Relaxed crystal structures

U2RuN2 (I4/mmm), relaxed in r2SCAN:
{"group": "I4/mmm", "cell": {"a": 3.46, "c": 12.27}, "sites": [["U", "4e", 0, 0, 0.3569], ["Ru", "2a", 0, 0, 0], ["N", "4e", 0, 0, 0.1724]]}

MnU2N2 (I4/mmm), relaxed in r2SCAN:
{"group": "I4/mmm", "cell": {"a": 3.544, "c": 12.07}, "sites": [["U", "4e", 0, 0, 0.352], ["Mn", "2a", 0, 0, 0], ["N", "4e", 0, 0, 0.1624]]}

CrU2N2 (I4/mmm), relaxed in r2SCAN:
{"group": "I4/mmm", "cell": {"a": 3.504, "c": 12.337}, "sites": [["U", "4e", 0, 0, 0.3494], ["Cr", "2a", 0, 0, 0], ["N", "4e", 0, 0, 0.1644]]}

FeU2N2 (I4/mmm), relaxed in r2SCAN:
{"group": "I4/mmm", "cell": {"a": 3.522, "c": 11.695}, "sites": [["U", "4e", 0, 0, 0.3572], ["Fe", "2a", 0, 0, 0], ["N", "4e", 0, 0, 0.1624]]}

U2BN2 (I4/mmm), relaxed in r2SCAN:
{"group": "I4/mmm", "cell": {"a": 3.528, "c": 10.068}, "sites": [["U", "4e", 0, 0, 0.3762], ["B", "2a", 0, 0, 0], ["N", "4e", 0, 0, 0.15]]}

U2TcC2 (I4/mmm), relaxed in r2SCAN:
{"group": "I4/mmm", "cell": {"a": 3.431, "c": 12.71}, "sites": [["U", "4e", 0, 0, 0.3548], ["Tc", "2a", 0, 0, 0], ["C", "4e", 0, 0, 0.1719]]}
